Relaxed structures from a DFT study of the reaction N-MoF5* + NH3 → N-MoF4(NH2)* + HF (co-reactant's ligand exchange; following N-H* + MoF6 → N-MoF5* + HF; the grafted Mo is bonded to one N of the surface; one surface proton has also moved) on β-Si3N4(0001) with 6.0 NH2 and 6.0 NH per nm²

They can include metastable forms and reference structures, such as a clean host or a free molecule. Learned potentials proposed many of the starting structures, and made any amorphous part.

A slab (F4H46MoN70Si45), relaxed in r2SCAN+rVV10 with the first 60 atoms held:
166
Lattice="13.1581 0 0 -6.5791 11.3953 0 0 0 25" pbc="T T F"
H 10.907 0.976 6
H 6.859 1.361 6
H 1.971 1.461 6
H 4.328 4.775 6
H 0.28 5.159 6
H 8.55 5.26 6
H -2.251 8.573 6
H 6.859 8.958 6
H 1.971 9.058 6
H 4.546 1.866 6.36
H -0.657 2.727 6.36
H 9.269 3.005 6.359
H -2.033 5.664 6.36
H 5.922 6.525 6.36
H 2.689 6.803 6.359
H 4.546 9.463 6.36
H -0.657 10.323 6.36
H -3.89 10.602 6.359
N 8.772 0 7.197
Si 10.487 0.212 7.197
Si 7.731 1.379 7.197
Si 1.52 2.207 7.197
N -0.203 2.392 7.197
N 4.609 2.426 7.197
N 8.752 2.779 7.197
N 2.193 3.798 7.197
Si 3.908 4.011 7.197
Si 1.152 5.177 7.197
Si 8.099 6.006 7.197
N -1.97 6.225 7.197
N 6.376 6.191 7.197
N 2.173 6.577 7.197
N -4.386 7.597 7.197
Si -2.672 7.809 7.197
Si 7.731 8.975 7.197
Si 1.52 9.804 7.197
N -0.203 9.989 7.197
N 4.609 10.023 7.197
N -4.406 10.375 7.197
N 4.386 0 8.649
N 10.985 1.02 8.649
N 1.97 1.372 8.649
N 6.783 1.406 8.649
Si 5.059 1.591 8.649
Si -1.152 2.42 8.649
Si 9.251 3.586 8.649
N -2.193 3.799 8.649
N 4.406 4.818 8.649
N 0.203 5.205 8.649
N 8.549 5.171 8.649
Si -1.52 5.389 8.649
Si 5.427 6.218 8.649
Si 2.672 7.384 8.649
N 4.386 7.597 8.649
N -2.173 8.617 8.649
N 1.97 8.969 8.649
N 6.782 9.003 8.649
Si 5.059 9.188 8.649
Si -1.152 10.017 8.649
Si -3.908 11.183 8.649
Si 10.496 0.2 10.108
Si 7.738 1.393 10.106
Si 1.504 2.205 10.102
N -0.221 2.393 10.097
N 4.622 2.418 10.096
N 8.763 2.791 10.095
N 2.19 3.798 10.123
Si 3.912 3.998 10.101
Si 1.154 5.179 10.098
Si 8.09 6.008 10.102
N -1.963 6.214 10.09
N 6.363 6.186 10.09
N 2.189 6.58 10.098
N -4.387 7.599 10.124
Si -2.667 7.802 10.105
Si 7.74 8.991 10.107
Si 1.499 9.811 10.093
N -0.22 9.991 10.093
N 4.616 10.006 10.101
N -4.398 10.394 10.096
N 2.194 11.394 10.135
Si 2.709 7.432 11.5
N 1.943 8.963 11.547
N 4.386 0.009 11.643
N 10.994 0.994 11.568
N 1.955 1.385 11.556
N 6.801 1.423 11.56
Si 5.083 1.591 11.56
Si -1.166 2.406 11.561
Si 9.243 3.603 11.56
N 10.964 3.797 11.644
N 4.388 4.819 11.553
N 0.211 5.236 11.555
N 8.535 5.178 11.554
Si -1.522 5.389 11.552
Si 5.433 6.198 11.554
N 4.404 7.595 11.639
N -2.168 8.602 11.555
N 6.806 9.026 11.565
Si 5.094 9.192 11.566
Si -1.172 10.01 11.554
Si -3.912 11.205 11.559
N -0.145 2.445 12.931
N 4.582 2.468 12.939
N 8.751 2.727 12.939
N 6.434 6.221 12.931
N -2.024 6.253 12.93
N -0.158 10.024 12.921
N 4.542 10.032 12.943
N -4.405 10.34 12.941
Si 10.486 0.22 13.043
Si 7.716 1.372 13.039
Si 1.547 2.215 13.023
Si 3.915 4.028 13.031
Si 1.091 5.101 13.027
Si 8.13 6.018 13.023
N 2.201 6.549 12.988
Si -2.672 7.836 13.034
Si 7.733 8.972 13.043
Si 1.527 9.83 12.999
N 2.203 3.817 13.145
N 8.774 0.006 13.192
N -4.377 7.607 13.169
H 3.058 6.289 13.524
H 4.205 1.84 13.649
H 9.485 2.714 13.646
H -2.443 5.626 13.618
H 6.087 6.898 13.612
H 1.796 7.276 13.616
H -3.669 10.331 13.645
H -0.518 3.045 13.664
H 4.313 9.411 13.718
H -0.538 10.614 13.657
N 10.953 1.105 14.444
N 6.721 1.306 14.436
N 2.111 1.419 14.436
N 4.292 4.981 14.39
N 0.151 5.168 14.441
N 8.694 5.191 14.424
N -2.222 8.71 14.445
N 1.935 8.886 14.371
N 6.774 8.889 14.449
H 11.94 1.295 14.545
H -0.572 5.875 14.469
H 1.79 0.481 14.626
H 6.083 2.061 14.632
H 8.355 4.258 14.606
H 5.226 5.301 14.582
H -1.245 8.783 14.699
H 6.045 9.531 14.702
H 3.673 5.08 15.183
H 10.592 0.721 15.308
H 7.105 0.914 15.283
H 2.119 1.983 15.275
H 0.714 5.234 15.285
H 8.725 5.74 15.271
H 7.111 8.381 15.251
H -2.762 8.474 15.266
F 4.166 8.256 15.716
H 2.19 11.11 15.743
F 2.345 6.505 15.928
Mo 2.285 8.465 16.055
N 2.328 10.38 16.428
F 0.479 8.125 16.522
H 2.514 10.715 17.364
F 2.718 8.454 17.926

A slab (F4H46MoN70Si45), relaxed in r2SCAN+rVV10 with the first 60 atoms held:
166
Lattice="13.1581 0 0 -6.5791 11.3953 0 0 0 25" pbc="T T F"
H 10.907 0.976 6
H 6.859 1.361 6
H 1.971 1.461 6
H 4.328 4.775 6
H 0.28 5.159 6
H 8.55 5.26 6
H -2.251 8.573 6
H 6.859 8.958 6
H 1.971 9.058 6
H 4.546 1.866 6.36
H -0.657 2.727 6.36
H 9.268 3.005 6.359
H -2.033 5.664 6.36
H 5.922 6.525 6.36
H 2.69 6.803 6.359
H 4.546 9.463 6.36
H -0.657 10.323 6.36
H -3.89 10.602 6.359
N 8.772 0 7.197
Si 10.487 0.212 7.197
Si 7.731 1.378 7.197
Si 1.52 2.207 7.197
N -0.203 2.392 7.197
N 4.609 2.426 7.197
N 8.752 2.779 7.197
N 2.193 3.798 7.197
Si 3.908 4.011 7.197
Si 1.152 5.177 7.197
Si 8.099 6.006 7.197
N -1.97 6.225 7.197
N 6.376 6.19 7.197
N 2.173 6.577 7.197
N -4.386 7.597 7.197
Si -2.672 7.809 7.197
Si 7.731 8.975 7.197
Si 1.52 9.804 7.197
N -0.203 9.989 7.197
N 4.609 10.023 7.197
N -4.406 10.375 7.197
N 4.386 0 8.649
N 10.985 1.02 8.649
N 1.97 1.372 8.649
N 6.782 1.406 8.649
Si 5.059 1.591 8.649
Si -1.152 2.42 8.649
Si 9.251 3.586 8.649
N -2.193 3.798 8.649
N 4.406 4.818 8.649
N 0.203 5.205 8.649
N 8.549 5.171 8.649
Si -1.52 5.39 8.649
Si 5.427 6.218 8.649
Si 2.672 7.384 8.649
N 4.386 7.597 8.649
N -2.173 8.617 8.649
N 1.97 8.969 8.649
N 6.782 9.003 8.649
Si 5.059 9.188 8.649
Si -1.152 10.017 8.649
Si -3.908 11.183 8.649
Si 10.495 0.202 10.106
Si 7.741 1.392 10.103
Si 1.504 2.206 10.1
N -0.22 2.399 10.095
N 4.62 2.418 10.096
N 8.76 2.795 10.097
N 2.188 3.8 10.123
Si 3.91 3.999 10.104
Si 1.152 5.18 10.097
Si 8.089 6.008 10.104
N -1.963 6.215 10.091
N 6.361 6.183 10.095
N 2.186 6.581 10.1
N -4.385 7.597 10.12
Si -2.668 7.802 10.103
Si 7.739 8.987 10.11
Si 1.5 9.81 10.096
N -0.22 9.984 10.097
N 4.615 10.007 10.099
N -4.397 10.39 10.093
N 2.194 11.391 10.126
N 1.962 1.384 11.549
Si 2.71 7.434 11.499
N 4.394 0 11.641
N 10.984 1.008 11.556
N 6.802 1.418 11.555
Si 5.086 1.583 11.552
Si -1.17 2.41 11.555
Si 9.237 3.608 11.564
N 10.96 3.803 11.647
N 4.378 4.816 11.563
N 0.208 5.24 11.555
N 8.522 5.181 11.562
Si -1.527 5.393 11.556
Si 5.422 6.198 11.555
N 4.401 7.598 11.63
N -2.167 8.598 11.557
N 1.937 8.959 11.559
N 6.809 9.015 11.568
Si 5.099 9.196 11.564
Si -1.165 10 11.563
Si -3.905 11.203 11.552
N -0.144 2.44 12.921
N 4.593 2.449 12.934
N 8.746 2.739 12.947
N 6.408 6.215 12.944
N -2.037 6.256 12.936
N -0.153 10.011 12.946
N 4.553 10.052 12.925
N -4.402 10.35 12.932
Si 10.489 0.232 13.036
Si 7.722 1.376 13.028
Si 1.547 2.201 13.02
Si 3.921 4.003 13.04
Si 1.094 5.08 13.017
Si 8.106 6.021 13.031
N 2.197 6.545 12.993
Si -2.701 7.835 13.026
Si 1.542 9.84 13.01
N 2.205 3.804 13.143
Si 7.732 8.993 13.063
N 8.778 0.015 13.153
N 8.756 7.606 13.156
H 3.052 6.324 13.537
H 9.493 2.695 13.641
H -2.48 5.627 13.608
H 1.756 7.256 13.604
H -3.677 10.35 13.647
H -0.504 10.674 13.637
H 4.232 1.824 13.653
H -0.52 3.026 13.663
H 5.957 6.742 13.687
H 4.508 9.48 13.762
N 10.923 1.136 14.433
N 6.744 1.272 14.446
N 2.107 1.413 14.439
N 0.138 5.145 14.422
N 8.675 5.206 14.437
H -0.605 5.832 14.433
N -2.264 8.726 14.431
N 2.01 8.93 14.413
N 4.307 4.849 14.457
H 1.793 0.476 14.644
H 11.909 1.324 14.55
H 8.368 4.26 14.608
H -1.288 8.87 14.639
N 6.923 9.15 14.555
H 6.118 2.036 14.656
H 5.226 5.187 14.678
H 6.37 9.986 14.688
F 4.428 7.698 15.038
H 6.425 8.392 15.002
H 3.638 5.064 15.18
H 10.571 0.684 15.271
H 7.263 0.996 15.269
H 2.129 1.987 15.27
H 0.672 5.183 15.282
H 8.663 5.758 15.283
H -2.807 8.526 15.259
F 2.29 6.599 15.869
Mo 2.815 8.455 15.911
F 3.886 10.038 15.942
H 0.488 9.481 16.739
N 1.365 9.074 17.029
F 3.631 8.09 17.625
H 1.443 8.986 18.034

A slab (F5H47MoN70Si45), relaxed in r2SCAN+rVV10 with the first 60 atoms held:
168
Lattice="13.1581 0 0 -6.5791 11.3953 0 0 0 25" pbc="T T F"
H 10.907 0.976 6
H 6.859 1.361 6
H 1.971 1.461 6
H 4.328 4.775 6
H 0.28 5.159 6
H 8.55 5.26 6
H -2.251 8.573 6
H 6.859 8.958 6
H 1.971 9.058 6
H 4.546 1.866 6.36
H -0.657 2.727 6.36
H 9.269 3.005 6.359
H -2.033 5.664 6.36
H 5.922 6.525 6.36
H 2.689 6.803 6.359
H 4.546 9.463 6.36
H -0.657 10.323 6.36
H -3.89 10.602 6.359
N 8.772 0 7.197
Si 10.487 0.212 7.197
Si 7.731 1.379 7.197
Si 1.52 2.207 7.197
N -0.203 2.392 7.197
N 4.609 2.426 7.197
N 8.752 2.779 7.197
N 2.193 3.798 7.197
Si 3.908 4.011 7.197
Si 1.152 5.177 7.197
Si 8.099 6.006 7.197
N -1.97 6.225 7.197
N 6.376 6.191 7.197
N 2.173 6.577 7.197
N -4.386 7.597 7.197
Si -2.672 7.809 7.197
Si 7.731 8.975 7.197
Si 1.52 9.804 7.197
N -0.203 9.989 7.197
N 4.609 10.023 7.197
N -4.406 10.375 7.197
N 4.386 0 8.649
N 10.985 1.02 8.649
N 1.97 1.372 8.649
N 6.783 1.406 8.649
Si 5.059 1.591 8.649
Si -1.152 2.42 8.649
Si 9.251 3.586 8.649
N -2.193 3.799 8.649
N 4.406 4.818 8.649
N 0.203 5.205 8.649
N 8.549 5.171 8.649
Si -1.52 5.389 8.649
Si 5.427 6.218 8.649
Si 2.672 7.384 8.649
N 4.386 7.597 8.649
N -2.173 8.617 8.649
N 1.97 8.969 8.649
N 6.782 9.003 8.649
Si 5.059 9.188 8.649
Si -1.152 10.017 8.649
Si -3.908 11.183 8.649
Si 10.495 0.201 10.106
Si 7.74 1.392 10.104
Si 1.505 2.207 10.1
N -0.219 2.397 10.095
N 4.623 2.42 10.097
N 8.762 2.791 10.095
N 2.189 3.801 10.124
Si 3.912 4 10.102
Si 1.152 5.18 10.097
Si 8.089 6.007 10.103
N -1.962 6.214 10.091
N 6.361 6.184 10.094
N 2.185 6.582 10.102
N -4.386 7.597 10.119
Si -2.668 7.801 10.103
Si 7.74 8.988 10.109
Si 1.499 9.81 10.096
N -0.22 9.987 10.096
N 4.614 10.007 10.098
N -4.397 10.391 10.092
N 2.193 11.391 10.129
N 1.963 1.386 11.549
Si 2.708 7.433 11.503
N 4.391 0.006 11.64
N 10.988 1.001 11.558
N 6.802 1.422 11.558
Si 5.086 1.588 11.557
Si -1.169 2.407 11.556
Si 9.239 3.604 11.561
N 10.962 3.799 11.645
N 4.381 4.822 11.559
N 0.208 5.234 11.554
N 8.526 5.176 11.557
Si -1.528 5.391 11.556
Si 5.428 6.204 11.556
N 4.399 7.599 11.633
N -2.167 8.599 11.554
N 1.937 8.959 11.562
N 6.808 9.019 11.565
Si 5.1 9.196 11.562
Si -1.171 10.004 11.557
Si -3.908 11.203 11.552
N -0.144 2.435 12.922
N 4.592 2.46 12.942
N 8.753 2.731 12.944
N 6.415 6.221 12.942
N -2.03 6.255 12.936
N -0.161 10.017 12.936
N 4.555 10.047 12.93
N -4.408 10.347 12.928
Si 10.49 0.227 13.038
Si 7.722 1.374 13.034
Si 1.546 2.199 13.02
Si 3.919 4.016 13.029
Si 1.087 5.076 13.019
Si 8.115 6.017 13.027
N 2.183 6.55 12.999
Si -2.693 7.836 13.029
Si 1.527 9.844 13.004
N 2.206 3.804 13.15
N 8.766 7.604 13.147
Si 7.733 8.983 13.06
N 8.778 0.009 13.156
H 9.498 2.694 13.639
H -2.477 5.634 13.614
H 3.035 6.317 13.555
H 1.724 7.255 13.598
H -3.687 10.35 13.647
H -0.522 10.653 13.645
H 4.221 1.831 13.653
H -0.528 3.011 13.668
H 6.035 6.846 13.651
H 4.438 9.428 13.727
N 10.922 1.124 14.439
N 6.745 1.27 14.445
N 2.103 1.405 14.437
N 4.277 4.955 14.407
N 0.132 5.133 14.423
N 8.686 5.2 14.432
H -0.61 5.82 14.448
N -2.262 8.726 14.434
N 1.913 8.956 14.451
N 6.893 9.015 14.529
H 1.78 0.467 14.627
H 11.908 1.288 14.584
H 8.375 4.248 14.563
H 5.195 5.316 14.608
H 6.119 2.028 14.671
H -1.292 8.87 14.671
H 6.182 9.69 14.752
F 4.231 7.886 14.937
H 3.673 4.947 15.215
H 6.875 8.223 15.164
H 10.516 0.722 15.277
H 7.224 0.928 15.268
H 2.1 1.969 15.275
H 0.654 5.137 15.29
H 8.508 5.745 15.269
H -2.813 8.516 15.255
F 2.176 6.657 15.951
Mo 2.7 8.487 15.951
F 3.469 10.199 16.164
N 6.551 6.734 16.702
H 6.387 5.739 16.824
H 5.647 7.182 16.862
F 1.335 8.847 17.154
F 3.898 8.03 17.415
H 7.129 7.007 17.491

A slab (F5H47MoN70Si45), relaxed in r2SCAN+rVV10 with the first 60 atoms held:
168
Lattice="13.1581 0 0 -6.5791 11.3953 0 0 0 25" pbc="T T F"
H 10.907 0.976 6
H 6.859 1.361 6
H 1.971 1.461 6
H 4.328 4.775 6
H 0.28 5.159 6
H 8.55 5.26 6
H -2.251 8.573 6
H 6.859 8.958 6
H 1.971 9.058 6
H 4.546 1.866 6.36
H -0.657 2.727 6.36
H 9.269 3.005 6.359
H -2.033 5.664 6.36
H 5.922 6.525 6.36
H 2.689 6.803 6.359
H 4.546 9.463 6.36
H -0.657 10.323 6.36
H -3.89 10.602 6.359
N 8.772 0 7.197
Si 10.487 0.212 7.197
Si 7.731 1.379 7.197
Si 1.52 2.207 7.197
N -0.203 2.392 7.197
N 4.609 2.426 7.197
N 8.752 2.779 7.197
N 2.193 3.798 7.197
Si 3.908 4.011 7.197
Si 1.152 5.177 7.197
Si 8.099 6.006 7.197
N -1.97 6.225 7.197
N 6.376 6.191 7.197
N 2.173 6.577 7.197
N -4.386 7.597 7.197
Si -2.672 7.809 7.197
Si 7.731 8.975 7.197
Si 1.52 9.804 7.197
N -0.203 9.989 7.197
N 4.609 10.023 7.197
N -4.406 10.375 7.197
N 4.386 0 8.649
N 10.985 1.02 8.649
N 1.97 1.372 8.649
N 6.783 1.406 8.649
Si 5.059 1.591 8.649
Si -1.152 2.42 8.649
Si 9.251 3.586 8.649
N -2.193 3.799 8.649
N 4.406 4.818 8.649
N 0.203 5.205 8.649
N 8.549 5.171 8.649
Si -1.52 5.389 8.649
Si 5.427 6.218 8.649
Si 2.672 7.384 8.649
N 4.386 7.597 8.649
N -2.173 8.617 8.649
N 1.97 8.969 8.649
N 6.782 9.003 8.649
Si 5.059 9.188 8.649
Si -1.152 10.017 8.649
Si -3.908 11.183 8.649
Si 10.495 0.2 10.107
Si 7.739 1.392 10.105
Si 1.504 2.206 10.102
N -0.22 2.397 10.097
N 4.621 2.42 10.097
N 8.763 2.791 10.094
N 2.189 3.799 10.125
Si 3.911 3.999 10.099
Si 1.153 5.18 10.099
Si 8.092 6.008 10.102
N -1.959 6.214 10.093
N 6.363 6.183 10.092
N 2.19 6.579 10.102
N -4.385 7.598 10.118
Si -2.668 7.8 10.104
Si 7.74 8.989 10.108
Si 1.498 9.812 10.09
N -0.221 9.99 10.093
N 4.616 10.005 10.102
N -4.399 10.394 10.094
N 2.193 11.392 10.123
Si 2.71 7.433 11.503
N 1.94 8.959 11.544
N 4.384 0.01 11.642
N 10.989 1 11.561
N 1.96 1.39 11.555
N 6.799 1.425 11.557
Si 5.084 1.591 11.56
Si -1.167 2.405 11.56
Si 9.243 3.602 11.56
N -2.193 3.798 11.648
N 4.381 4.823 11.554
N 0.213 5.237 11.56
N 8.538 5.177 11.552
Si -1.523 5.391 11.559
Si 5.433 6.201 11.554
N 4.404 7.597 11.645
N -2.17 8.602 11.553
N 6.809 9.017 11.564
Si 5.1 9.196 11.569
Si -1.177 10.009 11.553
Si -3.913 11.205 11.557
N -0.148 2.429 12.932
N 4.596 2.466 12.948
N 8.746 2.734 12.942
N 6.431 6.206 12.932
N -2.014 6.258 12.94
N -0.163 10.022 12.921
N 4.554 10.046 12.937
N -4.413 10.345 12.936
Si 10.482 0.225 13.036
Si 7.718 1.373 13.034
Si 1.544 2.206 13.026
Si 3.919 4.021 13.023
Si 1.092 5.095 13.027
Si 8.131 6.011 13.023
N 2.194 6.56 13.005
Si -2.681 7.837 13.033
Si 1.524 9.846 12.979
N 8.774 0.009 13.132
N -4.382 7.6 13.148
Si 7.735 8.972 13.054
N 2.205 3.813 13.156
H 3.048 6.302 13.549
H 9.483 2.709 13.646
H -2.443 5.636 13.629
H 1.77 7.283 13.619
H -3.685 10.341 13.648
H -0.521 10.642 13.645
H 4.227 1.837 13.66
H -0.546 2.982 13.686
H 6.058 6.815 13.655
H 4.429 9.465 13.762
N 2.109 1.412 14.44
N 4.285 4.997 14.386
N 0.158 5.16 14.446
N 8.696 5.194 14.431
N -2.251 8.725 14.439
N 1.891 8.938 14.399
N 10.89 1.095 14.461
N 6.764 1.252 14.456
H -0.562 5.866 14.516
N 6.862 8.968 14.506
H 1.792 0.471 14.625
H 8.368 4.249 14.572
H 5.233 5.264 14.607
H 11.867 1.224 14.678
H 6.146 2.002 14.721
H -1.281 8.848 14.692
H 6.152 9.635 14.754
H 6.861 8.176 15.136
H 3.709 4.923 15.212
H 10.386 0.768 15.278
H 7.24 0.851 15.255
H 2.107 1.971 15.282
H 0.678 5.083 15.309
H 8.556 5.74 15.273
H -2.805 8.513 15.257
F 4.187 8.83 15.673
F 2.511 6.831 16.017
Mo 2.309 8.724 16.097
F 2.232 10.591 16.391
H 5.182 7.105 16.465
N 6.11 6.708 16.595
F 0.577 8.464 16.745
H 5.975 5.775 16.97
H 6.515 7.245 17.355
F 2.984 8.675 17.894

A slab (F5H47MoN70Si45), relaxed in r2SCAN+rVV10 with the first 60 atoms held:
168
Lattice="13.1581 0 0 -6.5791 11.3953 0 0 0 25" pbc="T T F"
H 10.907 0.976 6
H 6.859 1.361 6
H 1.971 1.461 6
H 4.328 4.775 6
H 0.28 5.159 6
H 8.55 5.26 6
H -2.251 8.573 6
H 6.859 8.958 6
H 1.971 9.058 6
H 4.546 1.866 6.36
H -0.657 2.727 6.36
H 9.269 3.005 6.359
H -2.033 5.664 6.36
H 5.922 6.525 6.36
H 2.689 6.803 6.359
H 4.546 9.463 6.36
H -0.657 10.323 6.36
H -3.89 10.602 6.359
N 8.772 0 7.197
Si 10.487 0.212 7.197
Si 7.731 1.379 7.197
Si 1.52 2.207 7.197
N -0.203 2.392 7.197
N 4.609 2.426 7.197
N 8.752 2.779 7.197
N 2.193 3.798 7.197
Si 3.908 4.011 7.197
Si 1.152 5.177 7.197
Si 8.099 6.006 7.197
N -1.97 6.225 7.197
N 6.376 6.191 7.197
N 2.173 6.577 7.197
N -4.386 7.597 7.197
Si -2.672 7.809 7.197
Si 7.731 8.975 7.197
Si 1.52 9.804 7.197
N -0.203 9.989 7.197
N 4.609 10.023 7.197
N -4.406 10.375 7.197
N 4.386 0 8.649
N 10.985 1.02 8.649
N 1.97 1.372 8.649
N 6.783 1.406 8.649
Si 5.059 1.591 8.649
Si -1.152 2.42 8.649
Si 9.251 3.586 8.649
N -2.193 3.799 8.649
N 4.406 4.818 8.649
N 0.203 5.205 8.649
N 8.549 5.171 8.649
Si -1.52 5.389 8.649
Si 5.427 6.218 8.649
Si 2.672 7.384 8.649
N 4.386 7.597 8.649
N -2.173 8.617 8.649
N 1.97 8.969 8.649
N 6.782 9.003 8.649
Si 5.059 9.188 8.649
Si -1.152 10.017 8.649
Si -3.908 11.183 8.649
Si 10.494 0.202 10.107
Si 7.738 1.393 10.106
Si 1.504 2.204 10.103
N -0.22 2.397 10.098
N 4.62 2.418 10.098
N 8.762 2.791 10.095
N 2.19 3.797 10.126
Si 3.912 3.999 10.1
Si 1.154 5.177 10.098
Si 8.092 6.008 10.103
N -1.96 6.215 10.091
N 6.363 6.184 10.091
N 2.191 6.577 10.099
N -4.386 7.6 10.118
Si -2.667 7.802 10.103
Si 7.741 8.99 10.105
Si 1.5 9.812 10.088
N -0.219 9.992 10.092
N 4.615 10.006 10.101
N -4.4 10.395 10.097
N 2.194 11.393 10.123
Si 2.713 7.429 11.499
N -2.168 8.606 11.548
N 1.947 8.958 11.537
N 4.384 0.009 11.648
N 10.993 0.999 11.562
N 1.956 1.386 11.559
N 6.797 1.419 11.556
Si 5.083 1.591 11.562
Si -1.168 2.407 11.562
Si 9.238 3.605 11.563
N 10.962 3.799 11.65
N 4.383 4.822 11.554
N 0.211 5.233 11.558
N 8.54 5.182 11.552
Si -1.525 5.39 11.556
Si 5.439 6.197 11.558
N 4.407 7.595 11.647
N 6.804 9.018 11.56
Si 5.095 9.194 11.566
Si -1.172 10.011 11.553
Si -3.915 11.202 11.566
N -0.15 2.431 12.935
N 4.595 2.469 12.949
N 8.73 2.738 12.94
N 6.437 6.199 12.938
N -2.011 6.263 12.936
N -0.156 10.017 12.922
N 4.56 10.047 12.942
N -4.414 10.338 12.949
Si 10.48 0.228 13.037
Si 7.715 1.37 13.036
Si 1.543 2.208 13.029
Si 3.916 4.023 13.024
Si 1.092 5.098 13.025
Si 8.138 6.01 13.033
N 2.199 6.553 12.996
Si -2.674 7.844 13.028
Si 7.731 8.963 13.036
Si 1.532 9.841 12.975
N 8.776 0.008 13.129
N -4.376 7.603 13.147
N 2.202 3.814 13.154
H 3.054 6.29 13.539
H -2.432 5.637 13.624
H 6.101 6.881 13.619
H 1.787 7.283 13.612
H -3.664 10.293 13.641
H -0.508 10.647 13.642
H 4.23 1.84 13.663
H 9.446 2.749 13.664
H -0.551 2.975 13.694
H 4.354 9.443 13.732
N 2.113 1.417 14.44
N 4.276 5.012 14.379
N 8.704 5.217 14.438
N -2.257 8.745 14.43
N 6.749 8.845 14.439
N 1.957 8.923 14.367
N 10.89 1.097 14.464
N 6.763 1.239 14.456
N 0.159 5.196 14.45
H -0.546 5.923 14.463
H 1.826 0.465 14.617
H 5.227 5.279 14.577
H -1.276 8.886 14.634
H 11.868 1.206 14.69
H 6.147 1.984 14.737
H 8.374 4.305 14.707
H 6.104 9.565 14.723
H 7.216 0.796 15.247
H 3.721 4.931 15.219
H 9.032 5.77 15.221
H 7.182 8.419 15.246
H 10.374 0.779 15.278
H 2.116 1.969 15.286
H 0.718 5.239 15.296
H -2.696 8.348 15.255
F 2.384 6.782 16.016
Mo 2.129 8.666 16.105
F 4.007 8.852 16.093
F 0.279 8.289 16.348
F 1.889 10.523 16.404
H -1.908 5.422 16.476
N -2.248 6.352 16.702
H -1.426 6.953 16.712
H -2.566 6.304 17.664
F 2.236 8.603 18.013
